Relaxed surfaces of Pt3InSn5 (Imm2)

Miller indices refer to the conventional cell with roughly a = 4.6 Å, b = 13.9 Å, c = 6.6 Å. A slab's termination, or an adsorbate's site, needn't be the most stable one. Unless it was free, the lattice is the bulk crystal's, which may come from another functional.

A (031) slab (3 In, 9 Pt and 15 Sn atoms), relaxed in r2SCAN+rVV10 with the first 9 atoms held:
27
Lattice="4.5305 0 0 2.2653 11.8147 0 0 0 23.674" pbc="T T F"
In 2.265 3.917 10.906
Sn 4.531 7.856 10.88
Sn 2.265 11.769 10.915
Pt 2.265 1.253 11.833
Pt 2.265 9.156 11.795
Pt 4.531 5.264 11.856
Sn 4.531 2.623 12.703
Sn 2.265 6.558 12.769
Sn 4.531 10.435 12.794
Sn 4.537 2.593 7.157
Sn 2.271 6.512 7.167
In 4.538 10.476 7.246
Pt 0.011 0.012 8.208
Pt 2.275 3.911 8.151
Pt 4.539 7.779 8.177
Sn 2.275 1.324 9.03
Sn 2.274 9.149 8.956
Sn 4.539 5.177 9.051
Sn 2.255 1.293 14.63
Sn 4.522 5.221 14.659
In 2.257 9.162 14.653
Pt 4.519 2.593 15.436
Pt 2.256 6.518 15.491
Pt 4.521 10.513 15.499
Sn 4.525 7.875 16.406
Sn 2.259 3.896 16.485
Sn 6.789 11.796 16.456

A (101) slab (3 In, 9 Pt and 15 Sn atoms), relaxed in r2SCAN+rVV10 with the first 9 atoms held:
27
Lattice="7.8708 0 0 -3.9354 6.8104 0 0 0 23.6141" pbc="T T F"
Sn 5.259 0 10.896
Sn 1.294 2.214 10.875
Sn -2.641 4.596 10.875
Pt 2.66 0 11.836
Pt 6.536 2.294 11.794
Pt 2.6 4.517 11.794
In 0.008 0 12.739
Sn 3.932 2.292 12.731
Sn -0.004 4.519 12.731
Sn 0.023 0 7.206
Sn 3.908 2.238 7.187
Sn -0.027 4.572 7.187
Pt 5.279 0 8.169
Pt 1.281 2.285 8.153
Pt 5.216 4.525 8.153
In 2.637 0 8.993
Sn 6.54 2.288 8.985
Sn 2.605 4.523 8.985
Sn 2.62 0 14.637
Sn 6.561 2.231 14.623
Sn 2.625 4.58 14.623
Pt 3.917 2.307 15.439
Pt -0.018 4.504 15.439
Pt 0.037 0 15.494
In 5.234 0 16.408
Sn 1.318 2.284 16.472
Sn 5.253 4.527 16.472

A (051) slab (5 In, 15 Pt and 25 Sn atoms), relaxed in r2SCAN+rVV10 with the first 16 atoms held:
45
Lattice="4.5305 0 0 2.2653 17.4724 0 0 0 27.2671" pbc="T T F"
Sn 4.531 0.544 11.391
Sn 2.265 7.391 11.8
Pt 2.265 2.008 12.012
Sn 4.531 14.185 12.187
Sn 4.531 3.531 12.571
Pt 2.265 15.65 12.805
In 2.265 10.341 13.049
Sn 4.531 17.112 13.51
Pt 4.531 11.86 13.692
Sn 4.531 6.471 13.899
Sn 2.265 13.318 14.309
Pt 2.265 7.935 14.521
Sn 2.265 2.64 14.696
Sn 4.531 9.458 15.08
Pt 4.531 4.105 15.314
In 2.265 16.268 15.557
Sn 4.528 2.353 7.214
Pt 2.263 3.794 8.012
In 4.529 15.942 8.076
Sn 4.529 5.329 8.425
Pt 4.529 0.001 8.752
Sn 2.263 12.057 8.843
Sn 2.265 1.456 9.271
Sn 4.529 8.228 9.525
Pt 4.528 13.507 9.567
Sn 2.264 15.016 10.031
Pt 2.264 9.689 10.331
In 2.264 4.47 10.586
Sn 4.529 11.153 10.972
Pt 4.53 5.938 11.236
Sn 2.265 5.574 15.988
Pt 2.266 0.313 16.148
Sn 4.532 12.443 16.433
Sn 4.531 1.724 16.801
Pt 2.267 13.916 16.999
Sn 2.266 8.598 17.244
Sn 4.532 15.422 17.728
Pt 4.533 10.044 17.755
In 4.532 4.776 18.056
Sn 2.268 11.54 18.505
Pt 2.267 6.245 18.619
Sn 2.267 0.785 19.022
Pt 4.532 2.383 19.337
Sn 4.532 7.713 19.309
Sn 2.267 3.818 20.011

A (010) slab (2 In, 6 Pt and 10 Sn atoms), relaxed in r2SCAN+rVV10:
18
Lattice="4.5305 0 0 0 6.4362 0 0 0 25.7378" pbc="T T F"
Sn 0 1.527 7.038
Sn 0 4.814 7.116
Pt 2.265 3.166 7.332
Sn 2.265 1.562 9.419
In 2.265 4.831 9.427
Pt 0 0.006 9.515
Pt 2.265 3.138 11.723
Sn 0 4.761 11.678
Sn 0 1.551 11.763
Sn 2.265 4.769 13.975
Pt 0 6.356 14.015
Sn 2.265 1.543 14.06
Pt 2.265 3.224 16.223
In 0 1.613 16.311
Sn 0 4.78 16.319
Pt 0 6.384 18.405
Sn 2.265 1.596 18.621
Sn 2.265 4.746 18.7
